Relaxed structures: Ag2RhCl6

Sheets with different numbers of (0001) layers were taken from layered Ag2RhCl6, stacked as in the bulk. Indices refer to the conventional cell of the ordered crystal (R-3). Each sheet stands free in vacuum, and its atoms and in-plane lattice relaxed.

Ag2RhCl6 (R-3), relaxed in rVV10 (our DFT code):
{"group": "R-3", "cell": {"a": 6.651, "c": 15.95}, "sites": [["Ag", "6c", 0, 0, 0.3245], ["Cl", "18f", 0.016, 0.7152, 0.0851], ["Rh", "3a", 0, 0, 0]]}

Ag2RhCl6 (R-3), relaxed in r2SCAN+D3(BJ)-ATM+SOC (our DFT code):
{"group": "R-3", "cell": {"a": 6.529, "c": 16.495}, "sites": [["Ag", "6c", 0, 0, 0.3269], ["Cl", "18f", 0.0124, 0.2988, 0.0816], ["Rh", "3a", 0, 0, 0]]}

Ag2RhCl6 (R-3), relaxed in LDA (SIESTA):
{"group": "R-3", "cell": {"a": 6.419, "c": 15.419}, "sites": [["Ag", "6c", 0, 0, 0.3218], ["Cl", "18f", 0.0187, 0.7145, 0.0856], ["Rh", "3a", 0, 0, 0]]}

A sheet of Ag2RhCl6 (R-3), 1 layer, unstable to distortion according to a learned potential, relaxed in r2SCAN+D3(BJ) (our DFT code):
9
Lattice="6.4958 0 0 -3.2479 5.6256 0 0 0 15.7134" pbc="T T F"
Cl 4.595 0 6.495
Cl 0.95 1.646 6.495
Cl -2.297 3.979 6.495
Rh 0 0 7.857
Ag 3.248 1.875 7.857
Ag 0 3.75 7.857
Cl 1.901 0 9.219
Cl -0.95 1.646 9.219
Cl 2.297 3.979 9.219

A sheet of Ag2RhCl6 (R-3), 1 layer, unstable to distortion according to a learned potential, relaxed in rVV10 (our DFT code):
9
Lattice="6.6093 0 0 -3.3047 5.7238 0 0 0 15.7134" pbc="T T F"
Cl 4.677 0 6.478
Cl 0.966 1.673 6.478
Cl -2.339 4.051 6.478
Rh 0 0 7.857
Ag 3.305 1.908 7.857
Ag 0 3.816 7.857
Cl 1.932 0 9.236
Cl -0.966 1.673 9.236
Cl 2.339 4.051 9.236

A sheet of Ag2RhCl6 (R-3), 1 layer, unstable to distortion according to a learned potential, relaxed in r2SCAN+D3(BJ)-ATM+SOC (our DFT code):
9
Lattice="6.5003 0 0 -3.2502 5.6295 0 0 0 15.7134" pbc="T T F"
Cl 4.598 0 6.496
Cl 0.951 1.648 6.496
Cl -2.299 3.982 6.496
Rh 0 0 7.857
Ag 3.25 1.876 7.857
Ag 0 3.753 7.857
Cl 1.903 0 9.217
Cl -0.951 1.648 9.217
Cl 2.299 3.982 9.217

A sheet of Ag2RhCl6 (R-3), 1 layer, unstable to distortion according to a learned potential, relaxed in LDA (SIESTA):
9
Lattice="6.3668 0 0 -3.1834 5.5138 0 0 0 15.7134" pbc="T T F"
Cl 4.492 0 6.515
Cl 0.937 1.624 6.515
Cl -2.246 3.89 6.515
Rh 0 0 7.857
Ag 3.183 1.838 7.857
Ag 0 3.676 7.857
Cl 1.875 0 9.198
Cl -0.937 1.624 9.198
Cl 2.246 3.89 9.198

A sheet of Ag2RhCl6 (R-3), 2 layers, relaxed in r2SCAN+D3(BJ) (our DFT code):
18
Lattice="6.5081 0 0 -3.254 5.6362 0 0 0 21.03" pbc="T T F"
Cl 4.604 0.028 6.416
Cl 0.976 1.635 6.416
Cl 4.182 3.973 6.416
Ag 0 3.757 7.727
Rh 0 0 7.776
Ag 3.254 1.879 7.833
Cl -0.913 1.673 9.125
Cl 2.261 4.009 9.125
Cl -1.349 5.59 9.125
Cl 4.167 0.205 11.905
Cl 1.349 1.925 11.905
Cl 4.247 3.506 11.905
Ag 0 0 13.197
Rh 3.254 1.879 13.254
Ag 0 3.757 13.303
Cl 2.278 0.243 14.614
Cl 5.158 1.851 14.614
Cl 2.326 3.542 14.614

A sheet of Ag2RhCl6 (R-3), 2 layers, relaxed in rVV10 (our DFT code):
18
Lattice="6.6297 0 0 -3.3148 5.7415 0 0 0 21.03" pbc="T T F"
Cl 4.695 0.034 6.462
Cl 0.997 1.659 6.462
Cl 4.253 4.049 6.462
Rh 0 0 7.844
Ag 0 3.828 7.766
Ag 3.315 1.914 7.895
Cl -0.922 1.712 9.202
Cl 2.293 4.087 9.202
Cl -1.371 5.683 9.202
Cl 4.236 0.201 11.828
Cl 1.371 1.972 11.828
Cl 4.337 3.568 11.828
Ag 0 0 13.135
Rh 3.315 1.914 13.186
Ag 0 3.828 13.264
Cl 2.318 0.255 14.568
Cl 5.25 1.88 14.568
Cl 2.377 3.607 14.568

A sheet of Ag2RhCl6 (R-3), 2 layers, relaxed in r2SCAN+D3(BJ)-ATM+SOC (our DFT code):
18
Lattice="6.515 0 0 -3.2575 5.6421 0 0 0 21.03" pbc="T T F"
Cl 4.609 0.024 6.394
Cl 0.974 1.639 6.394
Cl 4.19 3.979 6.394
Ag 0 3.761 7.709
Rh 0 0 7.753
Ag 3.257 1.881 7.8
Cl -0.918 1.673 9.102
Cl 2.268 4.01 9.102
Cl -1.35 5.601 9.102
Cl 4.176 0.208 11.928
Cl 1.35 1.922 11.928
Cl 4.247 3.512 11.928
Ag 0 0 13.23
Rh 3.257 1.881 13.277
Ag 0 3.761 13.321
Cl 2.284 0.242 14.636
Cl 5.163 1.857 14.636
Cl 2.325 3.543 14.636

A sheet of Ag2RhCl6 (R-3), 2 layers, relaxed in LDA (SIESTA):
18
Lattice="6.3941 0 0 -3.1971 5.5375 0 0 0 21.03" pbc="T T F"
Cl 4.515 0.052 6.596
Cl 0.984 1.601 6.596
Cl 4.091 3.884 6.596
Ag 0 3.692 7.82
Rh 0 0 7.939
Ag 3.197 1.846 8.014
Cl -0.885 1.67 9.259
Cl 2.194 3.936 9.259
Cl -1.308 5.469 9.259
Cl 4.082 0.176 11.771
Cl 1.308 1.914 11.771
Cl 4.201 3.448 11.771
Ag 0 0 13.016
Rh 3.197 1.846 13.091
Ag 0 3.692 13.21
Cl 2.213 0.245 14.434
Cl 5.076 1.794 14.434
Cl 2.303 3.499 14.434
